Relaxed structures: amorphous Mg63Si37 oxynitride with 8% N

A learned potential made each cell by melting and quenching, and set its density. DFT then relaxed only the atoms.

A cell of the glass (Mg22N4O42Si13), relaxed in r2SCAN:
81
Lattice="9.8812 0 0 0 9.8812 0 0 0 9.8812" pbc="T T T"
Mg 9.148 2.665 0.02
O 0.041 6.558 0.241
O 2.125 9.792 0.21
O 3.848 3.449 0.385
O 2.667 6.836 0.698
Si 0.601 0.189 0.764
O 5.572 5.819 0.755
O 6.062 1.099 0.854
O 8.369 4.518 0.965
Mg 2.082 2.72 1.081
Si 1.33 6.148 1.227
O 4.681 8.726 1.223
O 7.424 8.575 1.332
O 1.322 4.523 1.384
O 0.321 1.664 1.551
Si 6.111 9.456 1.607
Mg 4.875 2.513 1.746
Mg 4.316 6.806 1.772
O 0.299 9.105 2.036
Mg 6.702 5.052 2.116
O 3.272 1.642 2.476
Mg 8.829 7.757 2.523
Mg 9.626 4.651 2.569
O 0.759 6.529 2.739
O 6.127 3.397 2.946
Mg 3.722 9.63 2.977
O 8.119 5.878 3.319
O 5.384 6.069 3.334
N 5.848 9.869 3.253
Mg 0.135 0.652 3.405
O 3.399 7.631 3.526
Mg 6.492 1.864 4.123
O 8.484 1.758 4.288
Mg 1.586 7.378 4.343
Mg 3.03 2.034 4.353
O 1.121 2.121 4.433
Si 4.483 6.811 4.439
O 7.827 8.439 4.44
O 9.56 4.24 4.557
Mg 5.43 4.326 4.64
Si 6.343 9.1 4.644
O 0.371 8.893 4.713
Si 8.41 5.425 4.855
O 3.272 0.146 5.086
O 4.766 2.572 5.112
Si 9.613 2.634 5.051
O 4 5.588 5.349
O 5.426 7.851 5.314
O 9.237 6.623 5.608
Si 9.04 8.28 5.59
O 7.217 4.711 5.653
O 6.284 0.234 5.883
O 2.383 7.633 6.176
Mg 4.699 1.209 6.436
Si 2.603 9.225 6.38
O 9.521 2.587 6.652
O 8.703 8.892 7.007
O 1.515 0.324 7.052
Mg 3.767 5.801 7.234
Mg 5.591 8.569 7.306
Mg 9.596 0.729 7.602
Mg 7.416 3.911 7.555
O 3.781 9.383 7.56
Mg 1.014 3.647 7.806
O 2.941 4.093 7.815
N 5.522 4.593 8.19
N 4.72 1.892 8.363
O 4.797 7.114 8.422
O 9.239 4.466 8.469
Mg 2.607 1.066 8.565
Si 4.28 3.537 8.691
O 6.463 9.608 8.659
O 7.483 2.234 8.759
N 7.509 6.511 8.907
Si 6.185 1.272 9.041
O 1.155 2.299 9.117
Si 5.895 5.998 9.07
Mg 8.055 8.513 9.161
O 9.382 0.064 9.462
Mg 3.464 8.381 9.518
Si 8.72 5.555 9.562

A cell of the glass (Mg22N4O42Si13), relaxed in r2SCAN:
81
Lattice="9.8812 0 0 0 9.8812 0 0 0 9.8812" pbc="T T T"
N 9.581 1.295 0.043
N 7.071 2.75 0.157
O 4.535 3.876 0.202
Si 6.177 4.181 0.151
O 0.9 7.237 0.249
Si 2.424 6.578 0.379
N 3.524 7.837 0.354
Si 9.226 6.828 0.61
O 2.243 0.739 0.665
O 8.522 8.261 0.981
O 5.15 0.894 1.071
Si 0.922 1.638 1.159
Mg 3.632 2.22 1.209
O 1.573 3.13 1.266
Mg 6.245 9.055 1.346
O 6.337 5.104 1.496
O 2.66 5.698 1.708
O 9.287 5.665 1.731
Mg 3.095 9.159 1.982
Mg 6.756 1.904 2.072
Mg 4.435 4.9 2.194
Mg 1.128 4.719 2.342
Mg 9.277 9.424 2.475
O 7.418 0.152 2.606
O 0.446 1.176 2.63
O 5.217 8.141 2.683
Mg 7.749 5.081 2.856
O 4.35 3.036 2.991
O 1.37 8.398 2.972
O 3.261 0.719 3.373
O 7.622 3.092 3.366
Si 5.539 7.193 3.934
O 4.771 5.789 3.968
O 7.222 6.867 3.952
Si 4.183 1.835 4.073
Mg 6.48 9.613 4.223
Mg 1.42 1.32 4.3
O 1.636 4.895 4.318
O 9.053 4.643 4.513
Si 1.317 8.14 4.568
O 5.579 1.354 4.765
Si 8.401 3.129 4.784
N 9.823 7.114 4.93
O 9.472 1.981 5.198
Mg 3.295 5.443 5.172
Si 0.405 5.478 5.189
O 5.395 8.193 5.202
O 2.554 7.339 5.32
Si 8.16 7.433 5.26
O 1.169 9.576 5.312
O 3.161 2.206 5.355
O 8.026 9.054 5.366
O 7.452 3.442 6.065
Mg 9.435 0.228 6.305
Mg 3.868 8.337 6.322
Mg 6.447 1.904 6.494
O 7.686 6.625 6.568
O 3.609 4.297 6.773
O 0.478 5.296 6.806
Si 3.476 2.677 6.922
Mg 8.1 4.811 7.424
O 4.85 2.059 7.541
O 2.179 2.296 7.822
O 4.658 7.079 7.805
Mg 0.477 7.056 7.933
O 0.289 9.053 7.892
O 7.717 1.138 8.041
O 3.597 9.405 7.964
Mg 1.204 4.008 8.239
Mg 6.699 6.992 8.233
O 9.186 3.529 8.438
Mg 4.235 5.181 8.396
Mg 1.858 0.379 8.586
O 6.333 5.045 8.63
O 2.322 5.616 8.913
Si 4.379 8.302 8.902
O 8.641 6.522 8.99
Mg 5.762 1.228 9.14
Si 8.448 2.281 9.147
O 5.987 8.746 9.203
Mg 8.811 9.462 9.207

A cell of the glass (Mg22N4O42Si13), relaxed in r2SCAN:
81
Lattice="9.8812 0 0 0 9.8812 0 0 0 9.8812" pbc="T T T"
O 6.353 2.691 0.387
Si 4.637 6.142 0.452
O 2.935 0.249 0.569
Mg 0.975 0.256 0.599
O 7.787 0.429 0.726
O 6.081 5.387 0.672
O 1.23 6.596 0.734
Si 7.741 2.024 0.842
Mg 0.356 4.687 0.811
O 8.542 5.643 0.798
O 3.479 5.149 1.069
N 4.58 7.66 1.179
Mg 9.123 7.374 1.553
Mg 6.228 3.876 2.046
Mg 2.738 6.982 2.232
O 0.654 3.482 2.336
O 7.371 8.013 2.256
Mg 3.52 0.238 2.41
O 7.74 2.435 2.45
Si 5.695 8.005 2.434
O 0.327 0.628 2.469
Mg 2.924 4.009 2.832
Mg 7.544 0.188 2.863
O 5.441 9.569 2.918
Si 0.851 2.042 3.141
N 2.552 1.91 3.418
O 4.806 4.217 3.412
O 9.734 7.179 3.447
O 2.674 8.599 3.364
O 2.031 5.642 3.622
Mg 8.747 3.768 3.724
O 7.208 5.006 3.743
N 5.468 6.998 3.804
Mg 7.724 7.01 4.003
Mg 0.872 9.038 4.1
Si 5.626 5.366 4.252
Si 0.785 6.25 4.436
O 9.846 2.368 4.503
Mg 4.328 8.544 4.741
O 8.369 9.513 4.663
Si 2.652 1.423 5.079
O 9.738 5.103 5.158
O 4.063 0.63 5.4
O 1.435 0.43 5.495
O 1.203 7.336 5.612
O 5.422 5.173 5.86
O 2.674 2.781 5.966
O 7.839 7.251 5.964
Mg 9.57 1.133 6.118
Si 7.681 8.909 6.062
Mg 1.122 3.903 6.187
O 3.734 7.557 6.318
N 6.032 9.075 6.302
Mg 4.372 3.577 6.452
Si 5.156 0.572 6.715
O 5.813 2.071 6.777
Si 2.34 6.985 6.788
Mg 8.58 5.713 6.913
O 2.283 5.377 6.98
Mg 5.512 6.964 7.035
O 9.655 2.881 7.216
O 8.548 9.658 7.239
O 4.308 0.27 8.076
O 7.309 4.845 8.263
O 9.748 6.354 8.268
O 2.022 7.782 8.267
Mg 6.072 3.22 8.445
O 4.101 3.329 8.42
Si 0.294 2.672 8.732
O 4.358 6.357 8.747
O 1.122 1.308 8.843
Mg 2.942 4.793 8.818
Mg 3.168 1.619 8.94
O 7.107 7.347 9.027
Mg 8.03 9.078 9.053
O 1.263 3.875 9.209
Si 0.737 7.282 9.192
Mg 3.79 8.71 9.328
Si 7.374 5.845 9.554
O 8.968 2.705 9.864
O 9.794 8.546 9.872

A cell of the glass (Mg22N4O42Si13), relaxed in r2SCAN:
81
Lattice="9.8812 0 0 0 9.8812 0 0 0 9.8812" pbc="T T T"
O 3.319 5.449 0.022
Mg 5.374 5.517 0.027
O 7.213 0.162 0.137
Mg 1.367 6.566 0.12
O 2.797 0.246 0.212
Si 8.255 6.764 0.411
O 2.095 3.286 0.473
O 8.644 5.15 0.464
Si 8.291 1.282 0.578
O 4.969 1.674 0.818
Si 3.975 0.502 1.306
O 9.585 0.598 1.311
Mg 1.289 1.792 1.48
O 7.458 2.437 1.496
O 5.32 4.19 1.546
Mg 6.663 8.722 1.463
Si 5.867 2.691 1.757
O 4.692 9.019 1.803
Mg 3.179 4.52 1.858
O 8.104 7.345 1.983
O 0.976 5.835 2.053
Mg 9.254 4.517 2.335
O 3.105 1.142 2.583
O 0.283 2.831 2.886
Mg 9.393 9.094 2.901
O 7.428 9.782 2.962
O 3.222 6.12 3.21
Mg 3.906 7.994 3.289
N 5.583 2.062 3.388
Si 1.615 6.499 3.409
O 1.692 8.151 3.361
O 3.307 3.549 3.586
Mg 7.44 6.593 3.708
Si 3.865 2.072 3.798
Si 6.853 1.013 3.947
O 8.157 4.823 4.035
O 0.438 0.483 4.219
Si 9.836 2.016 4.252
O 5.548 6.972 4.268
O 8.132 1.992 4.463
O 8.729 7.914 4.588
Mg 3.981 5.03 4.734
N 0.942 5.975 4.893
O 3.404 1.451 5.223
Mg 7.089 3.633 5.194
O 3.923 8.735 5.246
Mg 1.925 9.377 5.151
O 6.335 0.312 5.291
O 0.6 2.767 5.541
Si 9.756 7.105 5.585
Mg 9.527 4.528 5.659
Si 4.871 7.467 5.704
O 5.284 4.027 5.761
Mg 7.584 8.864 5.885
O 3.822 6.358 6.238
Mg 4.77 0.58 6.431
O 0.837 8.142 6.402
Mg 2.161 2.224 6.64
O 8.79 6.351 6.656
O 6.146 7.714 6.696
O 8.229 3.708 6.932
Mg 2.117 6.593 7.146
Si 5.026 3.554 7.341
O 5.759 2.08 7.373
O 2.03 0.415 7.511
O 8.187 9.674 7.495
Mg 7.749 1.807 7.572
Mg 7.019 6.085 7.611
N 3.348 3.491 7.743
Mg 0.02 8.864 8.14
O 4.495 9.416 8.144
O 5.809 4.659 8.248
O 1.218 5.043 8.471
Mg 6.493 8.9 8.531
Si 2.933 9.424 8.568
Mg 9.172 4.073 8.731
O 2.216 7.955 8.703
Si 2.564 4.197 9.062
O 8.842 2.18 9.211
N 6.753 7.083 9.56
O 9.544 7.529 9.609

A cell of the glass (Mg22N4O42Si13), relaxed in r2SCAN:
81
Lattice="9.8812 0 0 0 9.8812 0 0 0 9.8812" pbc="T T T"
O 7.649 4.615 0.041
O 6.642 7.072 0.221
O 4.478 3.405 0.701
O 1.178 3.642 0.662
Si 0.854 2.052 0.804
Mg 8.512 0.516 1.017
O 6.808 1.699 0.988
Si 7.561 5.923 1.013
O 4.03 8.863 1.001
Mg 4.163 1.139 1.076
O 2.208 1.217 1.156
O 9.093 6.254 1.34
Mg 6.035 8.613 1.303
Mg 6.522 3.569 1.468
Mg 2.83 4.42 1.465
O 2.63 6.799 1.612
O 9.777 1.704 2.093
O 6.607 5.48 2.228
Si 3.601 7.956 2.324
Mg 0.641 7.001 2.383
O 7.391 9.326 2.463
O 0.052 8.846 2.685
Mg 1.462 0.332 2.815
Mg 6.669 1.246 2.996
O 4.698 1.102 3.052
O 5.059 7.715 3.066
O 7.372 3.062 3.315
O 2.666 4.087 3.39
O 2.776 8.777 3.476
Si 8.559 8.988 3.593
Mg 9.442 2.364 3.872
Mg 6.558 6.51 3.88
O 1.26 6.351 4.106
Mg 3.784 2.501 4.172
O 8.228 7.54 4.241
O 1.558 1.604 4.258
Mg 4.636 9.448 4.386
N 8.545 0.492 4.532
Si 1.786 4.839 4.568
Si 6.984 3.659 4.796
O 5.368 3.509 4.958
N 0.294 4.114 5.027
O 7.411 5.193 5.092
Mg 9.256 6.117 5.252
Mg 2.037 7.893 5.445
O 6.04 0.552 5.625
Si 1.786 1.213 5.803
O 2.834 5.066 5.804
Si 7.628 0.961 5.865
N 7.961 2.7 5.86
O 3.385 1.504 5.989
O 4.112 8.302 6.017
O 1.41 9.605 6.258
Si 9.514 3.34 6.391
Mg 4.554 4.329 6.52
O 0.725 6.876 6.629
O 0.704 2.084 6.76
O 5.535 5.993 6.925
Mg 4.645 0.398 7.075
Si 4.707 7.336 7.227
O 8.037 0.564 7.385
Mg 2.229 5.425 7.645
O 9.228 4.24 7.695
Mg 0.105 0.357 7.87
Mg 7.272 5.023 7.85
N 8.313 7.05 8.05
O 5.758 8.395 7.968
Si 0.117 7.212 8.12
O 5.997 3.391 8.175
O 3.441 3.89 8.169
O 3.438 6.998 8.167
Si 7.182 8.025 8.777
O 0.712 8.583 8.802
O 4.634 1.391 8.872
Mg 6.906 1.442 8.887
Si 4.586 3.072 8.947
O 1 6.115 9.042
O 9.793 1.429 9.518
Mg 9.668 4.693 9.63
Mg 2.385 7.72 9.606
O 7.374 9.378 9.638

A cell of the glass (Mg21N2O42Si12), relaxed in r2SCAN:
77
Lattice="9.7117 0 0 0 9.7117 0 0 0 9.7117" pbc="T T T"
O 2.662 2.002 0.421
Si 2.822 7.521 0.459
Si 0.494 9.455 0.505
Mg 7.785 1.602 0.64
O 4.385 7.902 0.572
O 9.109 8.178 0.588
N 5.711 1.023 0.874
O 0.851 3.75 1.062
Mg 8.923 4.854 1.131
O 1.945 8.855 1.123
O 7.084 6.88 1.171
O 9.587 0.939 1.366
O 7.573 3.429 1.394
O 2.712 6.338 1.551
Mg 5.238 6.366 1.552
Mg 3.077 4.393 1.659
Mg 3.197 0.613 1.806
O 5.056 4.334 1.794
Si 6.333 3.562 2.434
Si 5.875 0.649 2.512
Mg 8.326 7.84 2.672
Mg 0.972 2.744 2.807
O 9.262 5.998 2.787
Mg 1.461 6.183 3.028
O 4.56 9.541 3.018
O 7.268 9.615 2.963
O 6.001 2.179 3.266
O 2.269 1.342 3.367
O 2.095 4.379 3.364
O 6.94 4.571 3.645
O 5.264 6.586 3.588
Mg 8.631 0.872 4.114
O 9.269 2.736 4.118
Mg 4.113 8.031 4.142
O 9.574 8.778 4.054
Mg 8.89 4.665 4.262
O 2.164 7.431 4.386
Si 5.864 5.446 4.563
Si 2.568 1.333 4.942
O 4.764 4.361 5.007
Mg 2.811 4.367 5.14
Si 1.031 8.376 5.079
O 4.136 1.197 5.393
O 1.919 9.686 5.65
O 2.067 2.645 5.663
O 6.713 5.961 5.863
O 4.925 8.359 5.884
Mg 5.402 2.83 5.988
O 9.613 4.927 6.116
O 8.842 1.005 6.201
O 6.279 0.95 6.338
Mg 0.256 2.917 6.26
Si 4.833 0.144 6.496
O 0.496 7.848 6.533
O 7.364 3.173 6.85
O 2.844 5.256 6.86
Si 7.595 1.6 7.07
Mg 7.974 5.003 7.17
Mg 5.689 7.056 7.155
Mg 1.119 6.069 7.327
Mg 8.979 9.174 7.526
O 4.515 3.242 7.703
Mg 2.305 9.053 7.723
N 4.211 0.118 8.019
Si 3.852 4.704 8.018
O 0.725 2.986 8.205
O 4.988 5.776 8.403
O 7.182 7.971 8.366
O 7.761 0.96 8.517
O 2.18 7.293 8.719
O 0.738 9.707 8.661
O 8.661 5.834 8.973
Mg 4.412 1.867 9.114
O 2.831 4.355 9.305
Mg 5.602 9.122 9.371
Si 1.639 3.142 9.473
Si 7.966 7.184 9.575
